Relaxed structures from a DFT study of these cases:
- an O vacancy with added NH near the interface of amorphous HfO2 on amorphous InGa3Zn2O8
- an O vacancy near the interface of amorphous HfO2 on amorphous InGa3Zn2O8

They can include metastable forms and reference structures, such as a clean host or a free molecule. Learned potentials proposed many of the starting structures, and made any amorphous part.

A periodic cell (Ga30HHf40In10NO159Zn20, charge +2), relaxed in r2SCAN:
261
Lattice="11 0 0 0 11 0 0 0 25.96" pbc="T T T"
O 6.375 8.398 -0.002
Ga 0.922 4.933 0.172
O 0.653 1.446 0.469
Ga 1.874 9.406 0.559
O 4.442 10.96 0.644
O 4.595 5.767 0.744
O 0.602 8.096 0.842
O 3.498 8.475 0.906
Zn 4.886 1.869 0.955
In 9.741 2.439 1.046
O 10.344 5.884 0.956
O 7.761 9.966 1.346
O 1.908 5.609 1.644
O 7.278 5.865 1.728
Zn 7.349 0.845 1.782
Zn 7.181 7.972 1.783
In 9.838 9.839 1.875
O 1.067 10.406 1.934
Zn 5.795 4.574 2.031
O 3.252 1.974 2.096
O 6.302 2.624 2.129
Ga 4.607 9.781 2.097
Ga 1.459 1.34 2.189
Zn 2.743 3.857 2.327
Ga 0.561 6.825 2.3
In 3.541 6.811 2.427
O 9.135 7.787 2.361
O 9.391 0.897 2.506
O 8.993 3.711 2.515
O 0.883 3.159 2.585
Ga 9.007 5.584 2.551
O 5.36 8.102 2.798
O 5.852 0.063 3.039
O 1.751 7.884 3.24
O 4.224 4.747 3.281
O 3.397 10.169 3.438
Zn 7.634 2.927 3.591
O 10.703 5.785 3.582
Zn 4.114 1.016 3.666
Ga 1.535 9.724 3.708
O 10.355 9.653 4.028
O 1.212 0.757 4.079
Ga 0.405 4.144 4.092
O 8.289 6.004 4.315
In 9.142 7.921 4.521
Ga 6.8 10.621 4.534
In 10.125 0.811 4.555
O 3.729 6.889 4.649
Ga 5.586 7.822 4.654
O 7.192 8.854 4.711
O 8.086 0.893 5.047
O 10.382 2.953 5.092
O 6.757 3.52 5.126
O 1.906 4.646 5.14
Ga 3.743 5.01 5.082
O 3.714 1.966 5.223
Ga 7.373 5.149 5.627
O 1.717 9.424 5.573
O 5.994 6.355 5.673
Ga 2.837 8.026 5.792
O 5.893 0.193 6.041
In 1.978 1.163 6.035
Zn 5.208 2.737 6.102
O 4.623 8.651 6.255
O 9.838 7.812 6.483
O 10.814 0.277 6.631
Zn 0.087 9.27 6.643
O 4.31 4.406 6.747
Ga 7.496 1.036 6.852
Ga 10.515 3.218 6.915
Zn 1.652 5.129 7.047
Ga 4.727 10.296 7.109
O 2.106 7.155 7.216
O 1.214 2.593 7.338
O 10.74 4.991 7.299
Zn 5.743 7.207 7.343
O 8.095 5.18 7.357
O 3.049 10.979 7.45
O 6.355 2.262 7.621
Ga 9.545 6.38 7.59
O 9.131 2.223 7.676
O 8.258 10.671 7.92
Ga 9.909 0.505 8.3
O 7.233 7.657 8.434
In 7.718 3.541 8.746
Ga 4.325 4.449 8.67
O 0.346 9.683 8.667
O 5.63 10.305 8.712
O 2.474 4.972 8.845
O 4.612 6.525 8.752
Ga 2.88 7.105 8.881
Ga 2.125 10.33 8.92
Ga 7.334 9.388 9.02
Zn 1.893 2.519 9.14
Zn 5.469 1.358 9.257
O 3.928 2.689 9.334
O 10.053 6.931 9.336
O 3.236 8.987 9.536
O 6.023 4.533 9.624
Ga 10.511 8.644 9.994
O 1.999 0.736 10.061
O 9.909 0.841 10.146
O 7.182 1.896 10.094
In 6.267 6.604 10.175
O 0.549 3.386 10.267
O 8.808 9.321 10.339
O 1.816 6.91 10.351
O 8.665 4.193 10.597
Ga 1.473 4.987 10.553
Ga 4.647 9.784 10.616
O 6.237 8.813 10.717
Ga 9.355 5.904 10.76
O 4.882 0.539 10.988
Ga 8.297 0.857 11.128
Zn 0.535 0.29 11.186
O 7.972 6.857 11.421
In 3.687 2.157 11.506
O 0.65 9.222 11.456
Zn 6.872 3.325 11.559
O 2.81 4.17 11.589
O 10.916 5.533 11.656
Ga 2.218 8.094 11.713
O 4.93 6.506 11.803
In 10.212 3.073 11.909
Ga 7.775 8.78 11.905
O 3.752 9.079 12.215
O 7.726 10.652 12.399
O 8.203 2.158 12.533
Ga 4.14 5.028 12.454
O 5.226 3.481 12.593
O 0.117 1.265 12.726
O 2.046 6.753 12.985
O 2.999 1.045 13.116
Zn 5.348 7.829 13.119
O 10.17 7.737 13.426
Zn 0.159 9.308 13.517
O 7.129 8.309 13.57
Hf 0.115 5.883 13.672
Zn 3.59 10.269 13.836
N 10.661 3.801 13.923
O 1.109 3.53 13.952
Hf 7.253 0.78 14.144
Hf 1.409 1.515 14.247
H 7.167 5.243 14.233
O 4.039 5.351 14.301
O 1.956 8.894 14.441
Zn 8.585 7.565 14.579
O 9.33 5.779 14.736
Hf 2.932 7.091 14.804
O 5.714 1.928 14.934
O 7.031 4.551 14.891
O 5.495 10.517 14.901
O 0.076 10.677 14.909
O 4.728 7.974 14.958
Hf 5.031 3.782 15.128
O 8.53 2.111 15.159
O 1.294 5.951 15.34
O 8.198 10.569 15.361
O 2.654 0.087 15.582
O 3.26 2.741 15.644
Hf 9.142 4.029 15.595
Hf 9.701 0.754 16.112
O 0.503 1.85 16.067
Hf 4.465 0.824 16.268
Hf 6.076 8.948 16.257
Hf 1.254 9.602 16.34
O 7.748 7.669 16.354
O 2.455 7.769 16.737
O 10.718 8.013 16.72
O 10.909 4.234 16.905
O 5.401 4.154 17.041
Hf 1.777 3.016 17.171
Hf 0.782 6.344 17.243
O 8.37 4.518 17.416
O 4.638 9.912 17.381
O 5.369 7.402 17.562
O 10.21 10.38 17.565
O 5.898 1.275 17.666
O 9.411 1.897 17.845
Hf 6.775 5.835 17.826
Hf 8.966 8.541 17.842
O 3.406 1.911 17.998
O 7.311 9.762 17.951
O 2.145 4.883 18.054
O 2.055 10.118 18.062
Hf 3.61 8.25 18.434
O 0.936 1.928 18.731
Hf 5.266 2.963 18.8
Hf 9.986 3.761 18.791
O 8.124 6.95 18.837
O 10.685 5.822 18.891
O 1.597 7.568 19.052
Hf 10.165 0.597 19.246
Hf 6.536 0.159 19.333
Hf 2.69 0.575 19.442
O 6.008 4.942 19.395
O 10.073 8.458 19.585
O 3.805 6.59 19.703
O 6.951 2.247 19.784
O 4.687 1.042 20.043
Hf 1.784 5.694 20.008
O 8.73 4.596 20.077
O 3.483 9.566 20.051
O 8.46 10.91 20.141
O 0.777 10.874 20.288
O 4.199 3.533 20.433
O 0.638 4.036 20.356
O 9.794 2.231 20.479
Hf 9.448 6.503 20.472
Hf 0.844 8.835 20.571
O 6.229 9.865 20.965
O 2.381 1.724 21.183
Hf 4.774 5.42 21.156
Hf 7.725 3.313 21.333
O 0.405 6.833 21.325
O 8.124 7.731 21.393
Hf 0.549 2.406 21.535
O 2.691 5.636 21.786
Hf 8.156 9.682 21.846
O 6.668 4.952 21.95
Hf 4.437 9.118 21.863
Hf 4.261 2.099 22.021
O 5.353 7.249 22.034
O 10.314 9.484 21.985
O 2.332 8.504 22.068
O 9.133 5.608 22.391
O 4.253 0.031 22.524
O 6.295 2.202 22.488
O 4.301 4.04 22.903
O 8.766 2.839 23.005
Hf 7.272 6.697 22.954
Hf 1.709 6.853 23.102
O 0.534 3.532 23.167
O 0.452 1.003 23.263
O 7.264 8.747 23.519
O 8.724 10.817 23.507
Hf 10.712 10.22 23.782
Hf 9.694 4.444 23.928
O 0.439 8.29 24.021
O 4.299 8.972 24.022
O 3.229 1.792 24.051
Hf 7.168 2.217 24.408
O 3.169 6.398 24.421
O 0.371 5.857 24.499
O 5.864 5.989 24.48
O 6.126 0.351 24.645
Hf 3.984 10.922 24.559
Hf 1.322 2.22 24.697
O 8.6 6.524 24.677
Hf 4.205 4.513 24.792
O 1.967 10.418 25
O 8.101 3.924 25.137
Hf 7.547 10.005 25.175
O 5.49 3.036 25.398
Hf 10.26 7.415 25.415
Hf 4.702 7.506 25.355
O 2.398 3.866 25.546
O 9.649 9.446 25.517
O 10.742 3.557 25.555
Zn 7.281 5.518 25.82
O 8.244 1.255 25.895

A periodic cell (Ga30HHf40In10NO159Zn20, charge +4), relaxed in r2SCAN:
261
Lattice="11 0 0 0 11 0 0 0 25.96" pbc="T T T"
Ga 0.914 4.915 0.2
O 0.641 1.43 0.495
Ga 1.88 9.391 0.578
O 4.593 5.748 0.736
O 4.458 10.948 0.65
O 0.649 8.041 0.814
O 3.511 8.466 0.915
Zn 4.881 1.861 0.97
O 10.335 5.865 0.965
In 9.722 2.425 1.057
O 7.747 9.956 1.355
O 1.909 5.598 1.664
O 7.291 5.864 1.722
Zn 7.334 0.834 1.803
Zn 7.193 7.963 1.795
In 9.825 9.849 1.9
O 1.045 10.384 1.94
Zn 5.804 4.575 2.035
O 3.252 1.963 2.113
O 6.301 2.621 2.13
Ga 4.619 9.775 2.112
Ga 1.457 1.336 2.209
Ga 0.561 6.822 2.313
Zn 2.752 3.85 2.354
In 3.539 6.809 2.434
O 9.167 7.798 2.359
O 9.368 0.894 2.528
O 8.991 3.701 2.524
O 0.887 3.157 2.592
Ga 9.014 5.569 2.557
O 5.374 8.094 2.798
O 5.858 0.057 3.076
O 4.241 4.752 3.288
O 1.742 7.88 3.265
O 3.389 10.159 3.432
Zn 7.624 2.933 3.592
O 10.702 5.78 3.594
Zn 4.11 1.001 3.678
Ga 1.523 9.723 3.715
O 1.214 0.757 4.085
Ga 0.42 4.144 4.1
O 10.365 9.658 4.058
O 8.281 6.016 4.307
In 9.163 7.918 4.528
In 10.132 0.824 4.569
O 3.747 6.904 4.648
Ga 6.816 10.615 4.568
Ga 5.606 7.813 4.652
O 7.208 8.845 4.722
O 8.112 0.871 5.098
O 10.39 2.961 5.104
O 6.769 3.515 5.142
O 1.934 4.649 5.136
Ga 3.771 5.029 5.087
O 3.738 1.901 5.27
Ga 7.383 5.151 5.624
O 1.743 9.468 5.592
O 5.999 6.352 5.691
Ga 2.854 8.052 5.779
O 5.941 0.169 6.104
In 1.989 1.11 6.056
Zn 5.224 2.723 6.107
O 4.64 8.652 6.269
O 9.861 7.822 6.497
Zn 0.1 9.286 6.647
O 10.832 0.284 6.661
O 4.328 4.4 6.749
Ga 7.532 1.017 6.896
Ga 10.546 3.22 6.921
Zn 1.676 5.132 7.032
Ga 4.752 10.282 7.139
O 2.109 7.174 7.196
O 1.246 2.591 7.331
O 10.773 4.992 7.319
Zn 5.8 7.245 7.346
O 8.118 5.194 7.353
O 3.081 10.963 7.508
O 6.384 2.264 7.638
Ga 9.577 6.379 7.59
O 9.172 2.229 7.715
O 8.285 10.697 8.037
Ga 9.955 0.52 8.347
O 7.255 7.671 8.489
In 7.746 3.561 8.726
Ga 4.374 4.485 8.654
O 4.637 6.564 8.747
O 0.358 9.74 8.717
Ga 2.883 7.072 8.847
O 5.633 10.271 8.767
O 2.519 5.013 8.855
Ga 2.151 10.368 8.977
Zn 1.924 2.599 9.12
Ga 7.382 9.382 9.122
Zn 5.503 1.378 9.248
O 3.959 2.731 9.333
O 10.025 6.942 9.351
O 6.062 4.557 9.637
O 3.204 9.004 9.693
Ga 10.546 8.637 10.007
O 2.02 0.815 10.082
O 7.215 1.905 10.11
O 9.943 0.93 10.226
O 0.547 3.518 10.198
In 6.264 6.646 10.197
O 1.754 6.973 10.287
O 8.866 9.328 10.427
O 8.706 4.195 10.597
Ga 1.475 5.082 10.567
Ga 4.744 9.831 10.602
Ga 9.329 5.924 10.777
O 6.313 8.84 10.811
O 4.945 0.587 11.003
Ga 8.279 0.812 11.137
Zn 0.582 0.3 11.207
In 3.725 2.215 11.452
Zn 6.875 3.353 11.51
O 7.926 6.805 11.501
O 0.678 9.255 11.489
O 2.75 4.189 11.637
Ga 2.323 8.197 11.582
In 10.221 2.978 11.738
O 10.905 5.756 11.724
O 4.853 6.546 11.763
Ga 7.937 8.718 12.076
O 3.804 9.168 12.244
O 8.261 2.179 12.524
Ga 4.104 5.067 12.453
O 7.794 10.648 12.478
O 5.244 3.548 12.578
O 0.239 1.303 12.776
O 2.161 6.81 12.871
O 3.125 1.116 13.083
Zn 5.286 7.886 13.051
O 9.724 8.063 13.198
Zn 10.924 9.524 13.43
N 0.283 4.132 13.452
Hf 0.129 6.501 13.607
O 7.009 8.314 13.676
Zn 3.934 10.417 13.727
O 1.218 3.546 13.95
H 7.037 5.027 13.909
Hf 7.35 0.893 14.135
Hf 1.567 1.278 14.307
O 3.97 5.338 14.321
O 1.263 8.423 14.498
O 9.474 5.73 14.574
Zn 8.382 7.361 14.583
O 6.944 4.662 14.797
Hf 2.877 7.061 14.791
O 4.551 8.124 14.889
O 5.602 10.57 14.883
O 0.124 10.739 14.93
O 5.796 1.97 14.974
O 8.712 2.294 15.109
Hf 5.002 3.778 15.131
O 1.228 5.867 15.271
O 2.705 10.815 15.391
O 8.314 10.75 15.359
O 3.246 2.58 15.569
Hf 8.94 4.19 15.725
O 0.577 1.999 15.939
Hf 9.777 0.888 16.137
Hf 6.024 8.917 16.194
Hf 4.502 0.784 16.277
O 7.681 7.625 16.37
Hf 1.083 9.481 16.364
O 2.374 7.712 16.719
O 10.605 7.914 16.746
O 10.715 4.274 16.889
O 5.249 4.162 17.045
Hf 1.855 2.983 17.174
Hf 0.726 6.26 17.189
O 8.009 4.605 17.315
O 4.636 9.929 17.333
O 5.242 7.42 17.478
O 10.273 10.37 17.504
O 5.904 1.278 17.652
O 9.412 1.896 17.89
Hf 6.597 5.901 17.904
Hf 8.897 8.514 17.872
O 7.275 9.754 17.896
O 3.398 1.84 17.962
O 2.084 4.84 18.015
O 2.084 10.08 17.976
Hf 3.524 8.265 18.41
O 0.903 1.971 18.651
Hf 5.266 2.939 18.834
Hf 10.211 3.675 18.922
O 10.715 5.768 18.926
O 8.046 6.937 18.871
O 1.554 7.582 19.058
Hf 6.525 0.139 19.332
Hf 10.142 0.528 19.259
Hf 2.713 0.498 19.436
O 5.955 4.898 19.446
O 10.025 8.431 19.577
O 3.757 6.56 19.667
O 6.946 2.22 19.805
O 4.689 1.02 20.016
O 8.767 4.489 19.996
Hf 1.775 5.714 20.008
O 3.501 9.566 20.026
O 8.448 10.857 20.113
O 0.79 10.819 20.211
O 4.154 3.494 20.436
O 0.701 3.978 20.389
O 9.88 2.14 20.52
Hf 9.411 6.435 20.462
Hf 0.781 8.794 20.617
O 6.225 9.842 20.957
O 2.382 1.644 21.161
Hf 4.725 5.389 21.192
O 0.365 6.796 21.333
Hf 7.713 3.325 21.357
O 8.153 7.699 21.423
Hf 0.58 2.332 21.619
O 2.662 5.63 21.789
O 6.632 4.933 21.949
Hf 4.425 9.097 21.873
Hf 8.134 9.652 21.869
Hf 4.252 2.079 22.044
O 5.336 7.226 22.014
O 2.32 8.477 22.045
O 10.302 9.497 21.982
O 9.085 5.495 22.334
O 4.253 0.01 22.523
O 6.279 2.195 22.487
O 4.276 4.03 22.908
O 8.757 2.809 23.01
Hf 7.256 6.668 22.959
Hf 1.7 6.832 23.13
O 0.548 3.508 23.198
O 0.462 0.974 23.29
O 7.244 8.721 23.519
O 8.717 10.787 23.519
Hf 10.7 10.197 23.811
Hf 9.684 4.423 23.945
O 3.224 1.772 24.043
O 0.414 8.27 24.008
O 4.292 8.951 24.019
Hf 7.16 2.191 24.417
O 3.169 6.385 24.421
O 0.366 5.836 24.508
O 5.865 5.972 24.478
O 6.121 0.326 24.633
O 8.623 6.469 24.633
Hf 3.984 10.901 24.569
Hf 1.327 2.206 24.741
Hf 4.202 4.498 24.814
O 1.966 10.403 25.016
O 8.097 3.897 25.148
Hf 7.538 9.99 25.193
O 5.48 3.012 25.395
Hf 10.256 7.397 25.433
Hf 4.705 7.493 25.369
O 9.646 9.422 25.534
O 10.736 3.538 25.568
O 2.397 3.848 25.567
Zn 7.287 5.503 25.819
O 8.233 1.228 25.9
O 6.389 8.369 25.956

A periodic cell (Ga30HHf40In10NO159Zn20, charge +3, net moment 1 μB), relaxed in r2SCAN:
261
Lattice="11 0 0 0 11 0 0 0 25.96" pbc="T T T"
Ga 0.919 4.928 0.187
O 0.644 1.436 0.473
Ga 1.876 9.396 0.56
O 4.443 10.958 0.647
O 4.593 5.761 0.738
O 0.643 8.053 0.819
O 3.506 8.473 0.908
Zn 4.879 1.868 0.964
In 9.73 2.437 1.047
O 10.336 5.872 0.963
O 7.748 9.966 1.351
O 1.906 5.6 1.661
O 7.282 5.866 1.725
Zn 7.337 0.843 1.788
Zn 7.185 7.968 1.786
In 9.826 9.852 1.881
O 1.049 10.39 1.927
Zn 5.801 4.572 2.035
O 3.246 1.967 2.105
O 6.3 2.619 2.131
Ga 4.608 9.776 2.1
Ga 1.452 1.335 2.191
Zn 2.743 3.851 2.344
Ga 0.555 6.821 2.308
O 9.154 7.797 2.349
In 3.535 6.81 2.424
O 9.377 0.9 2.512
O 8.986 3.702 2.52
O 0.877 3.155 2.581
Ga 9.007 5.571 2.55
O 5.364 8.096 2.793
O 5.846 0.057 3.052
O 4.233 4.747 3.281
O 1.736 7.88 3.257
O 3.385 10.158 3.43
Zn 7.63 2.916 3.596
O 10.695 5.779 3.589
Zn 4.103 1.002 3.668
Ga 1.52 9.722 3.704
O 10.353 9.658 4.038
O 1.205 0.752 4.072
Ga 0.407 4.139 4.09
O 8.276 6.012 4.304
In 9.148 7.919 4.512
Ga 6.801 10.613 4.542
In 10.121 0.817 4.555
O 3.728 6.897 4.641
Ga 5.589 7.815 4.646
O 7.195 8.845 4.712
O 8.087 0.886 5.058
O 10.378 2.953 5.091
O 6.755 3.515 5.13
O 1.92 4.641 5.124
Ga 3.757 5.024 5.078
O 3.718 1.908 5.253
Ga 7.37 5.148 5.616
O 1.724 9.452 5.579
O 5.98 6.343 5.671
Ga 2.834 8.037 5.778
In 1.973 1.108 6.042
O 5.912 0.171 6.066
Zn 5.204 2.726 6.093
O 4.622 8.648 6.254
O 9.847 7.811 6.475
O 10.81 0.275 6.638
Zn 0.086 9.273 6.639
O 4.308 4.396 6.742
Ga 7.502 1.028 6.861
Ga 10.527 3.208 6.912
Zn 1.664 5.112 7.025
Ga 4.731 10.285 7.116
O 2.097 7.159 7.198
O 1.228 2.578 7.32
O 10.756 4.98 7.301
O 8.103 5.184 7.343
Zn 5.753 7.218 7.333
O 3.053 10.951 7.486
O 6.353 2.257 7.621
Ga 9.562 6.37 7.568
O 9.138 2.219 7.68
O 8.257 10.679 7.962
Ga 9.916 0.509 8.313
O 7.225 7.66 8.448
In 7.717 3.542 8.721
Ga 4.341 4.451 8.656
O 4.611 6.538 8.741
O 0.34 9.703 8.683
O 5.61 10.281 8.736
O 2.49 4.979 8.837
Ga 2.862 7.059 8.86
Ga 7.334 9.384 9.044
Ga 2.128 10.327 8.955
Zn 1.913 2.525 9.112
Zn 5.466 1.363 9.249
O 3.931 2.703 9.345
O 10.029 6.936 9.321
O 6.03 4.539 9.62
O 3.19 8.972 9.657
Ga 10.508 8.635 9.99
O 2.006 0.756 10.075
O 7.183 1.891 10.087
O 9.911 0.88 10.173
O 0.546 3.415 10.201
In 6.248 6.617 10.174
O 1.783 6.902 10.325
O 8.817 9.329 10.369
Ga 1.462 4.997 10.544
O 8.67 4.173 10.572
Ga 4.678 9.804 10.629
Ga 9.318 5.896 10.725
O 6.254 8.817 10.745
O 4.9 0.56 10.99
Ga 8.271 0.829 11.12
Zn 0.538 0.268 11.178
O 7.948 6.836 11.431
O 0.66 9.225 11.445
In 3.676 2.155 11.503
Zn 6.866 3.328 11.524
O 2.753 4.162 11.634
O 10.876 5.583 11.647
Ga 2.278 8.149 11.614
In 10.225 2.992 11.802
O 4.875 6.514 11.779
Ga 7.802 8.763 11.944
O 3.787 9.101 12.248
Ga 4.125 5.019 12.444
O 7.722 10.652 12.423
O 8.226 2.162 12.515
O 5.227 3.491 12.577
O 0.16 1.219 12.749
O 2.024 6.837 12.94
O 3.056 1.018 13.122
Zn 5.327 7.826 13.1
O 10.018 7.885 13.353
Zn 0.142 9.38 13.479
N 0.012 3.921 13.642
Hf 0.101 6.146 13.582
O 7.092 8.296 13.587
Zn 3.724 10.263 13.86
O 1.163 3.399 14.023
Hf 7.305 0.851 14.132
H 7.134 5.197 14.123
Hf 1.463 1.328 14.28
O 4.009 5.362 14.292
O 1.833 8.847 14.478
Zn 8.518 7.519 14.597
O 9.377 5.751 14.659
Hf 2.909 7.114 14.79
O 6.996 4.62 14.884
O 4.674 8.049 14.939
O 5.54 10.555 14.915
O 0.09 10.689 14.934
O 5.779 1.973 14.959
O 8.666 2.212 15.11
Hf 5.02 3.804 15.137
O 1.245 5.964 15.275
O 8.24 10.668 15.36
O 2.697 0.008 15.568
O 3.294 2.693 15.646
Hf 9.058 4.117 15.692
Hf 9.731 0.809 16.139
O 0.552 1.855 16.056
Hf 4.493 0.842 16.276
Hf 6.059 8.963 16.265
O 7.73 7.676 16.363
Hf 1.212 9.563 16.369
O 2.436 7.732 16.739
O 10.692 7.99 16.72
O 10.855 4.239 16.875
O 5.362 4.179 17.052
Hf 1.807 3.001 17.172
Hf 0.771 6.315 17.211
O 8.248 4.568 17.387
O 4.65 9.937 17.398
O 5.33 7.424 17.547
O 10.238 10.385 17.561
O 5.907 1.297 17.673
O 9.404 1.912 17.87
Hf 6.707 5.872 17.86
Hf 8.956 8.543 17.857
O 7.314 9.775 17.937
O 3.396 1.891 18.005
O 2.121 4.874 18.032
O 2.077 10.098 18.058
Hf 3.581 8.264 18.442
O 0.898 1.989 18.722
Hf 5.272 2.969 18.823
O 8.101 6.956 18.849
Hf 10.106 3.728 18.862
O 10.693 5.807 18.883
O 1.582 7.579 19.057
Hf 6.535 0.161 19.342
Hf 10.157 0.585 19.264
O 5.989 4.943 19.421
Hf 2.715 0.549 19.457
O 10.062 8.453 19.586
O 3.786 6.586 19.697
O 6.951 2.248 19.804
O 4.695 1.039 20.045
O 8.751 4.557 20.04
Hf 1.784 5.714 20.007
O 3.492 9.573 20.059
O 8.459 10.902 20.141
O 0.785 10.872 20.266
O 4.188 3.526 20.441
O 0.646 4.035 20.373
O 9.823 2.208 20.512
Hf 9.438 6.481 20.465
Hf 0.826 8.831 20.592
O 6.233 9.861 20.967
O 2.389 1.708 21.179
Hf 4.757 5.415 21.179
O 0.392 6.825 21.323
Hf 7.734 3.324 21.35
O 8.144 7.722 21.407
Hf 0.566 2.384 21.573
O 2.678 5.635 21.788
Hf 4.44 9.115 21.878
Hf 8.155 9.674 21.86
Hf 4.266 2.1 22.04
O 6.659 4.948 21.95
O 5.351 7.245 22.031
O 10.319 9.498 21.984
O 2.328 8.496 22.066
O 9.117 5.559 22.364
O 4.256 0.03 22.528
O 6.294 2.205 22.494
O 4.295 4.045 22.91
O 8.764 2.831 23.021
Hf 7.272 6.688 22.957
Hf 1.704 6.846 23.115
O 0.544 3.531 23.181
O 0.46 0.999 23.269
O 7.263 8.739 23.521
O 8.73 10.805 23.517
Hf 10.716 10.215 23.798
Hf 9.689 4.443 23.943
O 0.421 8.28 24.013
O 4.3 8.97 24.025
O 3.23 1.791 24.052
Hf 7.166 2.212 24.418
O 3.17 6.398 24.419
O 0.37 5.851 24.508
O 5.868 5.985 24.479
O 6.124 0.343 24.643
Hf 3.983 10.919 24.566
Hf 1.324 2.221 24.714
O 8.614 6.494 24.657
Hf 4.204 4.511 24.808
O 1.962 10.409 25
O 8.105 3.912 25.157
Hf 7.545 10.004 25.183
O 5.486 3.031 25.402
Hf 10.258 7.412 25.427
Hf 4.708 7.503 25.359
O 9.654 9.44 25.534
O 10.743 3.55 25.561
O 2.398 3.862 25.558
Zn 7.282 5.513 25.82
O 8.241 1.241 25.896
O 6.386 8.387 25.954
